Relaxed structures from a DFT study of CF2 adsorbed on a free sheet of graphene

They can include metastable forms and reference structures, such as a clean host or a free molecule. Learned potentials proposed many of the starting structures, and made any amorphous part.

A slab (C51F2), relaxed in r2SCAN+rVV10 with the first atom held:
53
Lattice="12.2736 0 0 -6.1368 10.6293 0 0 0 17" pbc="T T F"
C 0 0 5.001
C 2.455 0 5.001
C 4.91 0 5
C 7.364 0 4.998
C 9.819 0 4.997
C 0 1.417 4.992
C 2.455 1.417 4.998
C 4.91 1.417 4.999
C 7.365 1.418 4.996
C 9.819 1.417 4.99
C -1.227 2.125 4.983
C 1.227 2.126 4.992
C 3.682 2.126 4.998
C 6.137 2.126 4.997
C 8.592 2.126 4.991
C -1.227 3.543 4.977
C 1.228 3.543 4.986
C 3.682 3.543 4.996
C 6.137 3.543 4.996
C 8.592 3.543 4.987
C -2.456 4.252 4.98
C 0.001 4.252 4.976
C 2.455 4.252 4.992
C 4.91 4.252 4.997
C 7.364 4.252 4.993
C -2.455 5.669 4.986
C 0 5.669 4.984
C 2.455 5.669 4.993
C 4.91 5.669 4.998
C 7.364 5.669 4.995
C -3.682 6.378 4.993
C -1.227 6.378 4.988
C 1.228 6.378 4.991
C 3.682 6.378 4.997
C 6.137 6.378 4.998
C -3.682 7.795 4.998
C -1.227 7.795 4.995
C 1.228 7.795 4.996
C 3.682 7.795 4.999
C 6.137 7.795 5.001
C -4.909 8.504 5.001
C -2.455 8.504 4.998
C 0 8.504 4.997
C 2.455 8.504 4.998
C 4.909 8.504 5.001
C -4.909 9.921 5.002
C -2.455 9.921 5
C 0 9.921 4.998
C 2.455 9.921 4.998
C 4.91 9.921 5
C -1.292 3.505 7.946
F -0.083 3.011 8.027
F -1.12 4.8 8.025

A slab (C51F2), relaxed in r2SCAN+rVV10 with the first atom held:
53
Lattice="12.2736 0 0 -6.1368 10.6293 0 0 0 17" pbc="T T F"
C 0 0 5.001
C 2.454 0 5.015
C 4.909 0 5.022
C 7.364 0 5.018
C 9.818 0 5.005
C 0.001 1.417 4.997
C 2.454 1.417 5.014
C 4.909 1.417 5.022
C 7.364 1.417 5.016
C 9.818 1.417 4.997
C -1.228 2.126 4.995
C 1.227 2.126 5.007
C 3.682 2.126 5.02
C 6.136 2.126 5.021
C 8.591 2.126 5.008
C -1.228 3.544 5.001
C 1.227 3.543 5.013
C 3.682 3.543 5.022
C 6.136 3.543 5.023
C 8.591 3.543 5.013
C -2.455 4.252 5.01
C 0 4.252 5.01
C 2.454 4.251 5.02
C 4.909 4.252 5.024
C 7.364 4.252 5.021
C -2.455 5.669 5.018
C 0 5.669 5.018
C 2.454 5.669 5.022
C 4.909 5.669 5.024
C 7.364 5.669 5.022
C -3.682 6.378 5.021
C -1.228 6.377 5.019
C 1.227 6.377 5.022
C 3.682 6.377 5.023
C 6.136 6.378 5.023
C -3.682 7.795 5.021
C -1.228 7.795 5.022
C 1.227 7.795 5.022
C 3.682 7.795 5.02
C 6.137 7.795 5.019
C -4.91 8.503 5.017
C -2.455 8.503 5.021
C 0 8.503 5.022
C 2.454 8.503 5.02
C 4.909 8.503 5.016
C -4.909 9.92 5.011
C -2.455 9.921 5.02
C 0 9.92 5.022
C 2.454 9.92 5.015
C 4.909 9.921 5.006
C -1.141 2.16 7.966
F 10.96 0.865 8.052
F 9.925 2.655 8.058

A slab (C51F2), relaxed in r2SCAN+rVV10 with the first atom held:
53
Lattice="12.2736 0 0 -6.1368 10.6293 0 0 0 17" pbc="T T F"
C 0 0 5.001
C 2.455 0 5.009
C 4.909 0 5.009
C 7.364 0 5.001
C 9.819 0 4.996
C 0 1.417 5.001
C 2.455 1.417 5.01
C 4.91 1.417 5.008
C 7.363 1.417 4.994
C 9.82 1.417 4.988
C -1.227 2.126 4.996
C 1.227 2.126 5.008
C 3.682 2.126 5.011
C 6.137 2.126 5.003
C 8.591 2.126 4.989
C -1.227 3.543 5.002
C 1.227 3.543 5.011
C 3.682 3.543 5.013
C 6.137 3.543 5.006
C 8.591 3.544 4.994
C -2.455 4.252 5
C 0 4.252 5.01
C 2.455 4.252 5.014
C 4.91 4.251 5.012
C 7.364 4.252 5.003
C -2.455 5.669 5.008
C 0 5.669 5.013
C 2.455 5.669 5.015
C 4.91 5.669 5.013
C 7.364 5.669 5.008
C -3.682 6.378 5.01
C -1.228 6.378 5.012
C 1.227 6.378 5.015
C 3.682 6.377 5.014
C 6.137 6.377 5.011
C -3.682 7.795 5.011
C -1.227 7.795 5.013
C 1.227 7.795 5.013
C 3.682 7.795 5.011
C 6.137 7.795 5.01
C -4.91 8.503 5.009
C -2.455 8.503 5.012
C 0 8.503 5.012
C 2.455 8.504 5.01
C 4.909 8.503 5.008
C -4.909 9.921 5.006
C -2.455 9.921 5.011
C 0 9.921 5.008
C 2.455 9.921 5.002
C 4.91 9.92 5.001
F 8.69 0.87 8.048
C 8.532 2.166 7.959
F 9.745 2.649 8.048

A slab (C51F2), relaxed in r2SCAN+rVV10 with the first atom held:
53
Lattice="12.2736 0 0 -6.1368 10.6293 0 0 0 17" pbc="T T F"
C 0 0 5.001
C 2.455 0 5.013
C 4.909 0 5.025
C 7.364 0 5.025
C 9.819 0 5.012
C 0 1.418 5.002
C 2.455 1.417 5.016
C 4.909 1.417 5.026
C 7.364 1.417 5.026
C 9.819 1.417 5.015
C -1.227 2.126 5.012
C 1.227 2.126 5.012
C 3.682 2.126 5.024
C 6.137 2.126 5.028
C 8.592 2.126 5.023
C -1.227 3.543 5.02
C 1.227 3.543 5.02
C 3.682 3.543 5.026
C 6.137 3.543 5.028
C 8.592 3.543 5.026
C -2.455 4.252 5.025
C 0 4.252 5.022
C 2.455 4.252 5.025
C 4.909 4.252 5.028
C 7.364 4.252 5.028
C -2.455 5.669 5.026
C 0 5.669 5.026
C 2.455 5.669 5.026
C 4.91 5.669 5.026
C 7.364 5.669 5.026
C -3.682 6.378 5.025
C -1.227 6.378 5.026
C 1.227 6.378 5.026
C 3.682 6.378 5.025
C 6.137 6.378 5.024
C -3.682 7.795 5.021
C -1.227 7.795 5.026
C 1.227 7.795 5.026
C 3.682 7.795 5.021
C 6.137 7.795 5.017
C -4.909 8.503 5.014
C -2.455 8.503 5.023
C 0 8.503 5.026
C 2.455 8.503 5.022
C 4.909 8.503 5.014
C -4.908 9.92 5.005
C -2.455 9.92 5.021
C 0 9.921 5.026
C 2.455 9.92 5.02
C 4.909 9.92 5.005
C 6.128 10.535 7.971
F 1.02 0.709 8.063
F 11.226 0.697 8.059

A slab (C51F2), relaxed in r2SCAN+rVV10 with the first atom held:
53
Lattice="12.2736 0 0 -6.1368 10.6293 0 0 0 17" pbc="T T F"
C 0 0 5.001
C 2.453 1.404 4.808
C 4.899 1.408 4.77
C 3.675 2.117 4.769
C 6.121 2.12 4.81
C 3.674 3.533 4.775
C 6.127 3.534 4.812
C 2.443 4.241 4.803
C 4.898 4.244 4.776
C -0.008 5.668 4.81
C 2.446 5.661 4.775
C 4.9 5.659 4.782
C 7.355 5.658 4.823
C -1.236 6.37 4.812
C 1.219 6.37 4.77
C 3.672 6.365 4.776
C 6.127 6.369 4.796
C 8.584 6.368 4.823
C -3.69 7.786 4.796
C -1.235 7.789 4.776
C 1.218 7.784 4.77
C 3.673 7.784 4.811
C 6.127 7.786 4.822
C -2.463 8.495 4.781
C -0.009 8.493 4.775
C 2.445 8.486 4.809
C 7.355 8.496 4.821
C -2.461 9.911 4.775
C -0.006 9.913 4.803
C -3.69 10.62 4.81
C -1.237 10.621 4.775
C 7.343 1.411 4.915
C 1.231 2.113 4.913
C 1.226 3.538 4.892
C 7.353 4.242 4.865
C -0.006 4.255 4.914
C -2.461 5.661 4.865
C 4.898 8.493 4.864
C -4.916 9.912 4.862
C 2.443 9.899 4.913
C 1.211 10.617 4.893
C 8.574 3.525 5.006
C -2.452 4.247 5.007
C 4.889 9.907 5.004
C 0.038 1.395 5.086
C 8.536 2.13 5.089
C -1.223 3.582 5.09
C 3.66 10.572 5.088
C 9.725 1.358 5.449
C -1.15 2.166 5.449
C 10.425 1.761 6.697
F 10.972 0.813 7.47
F 9.879 2.707 7.473
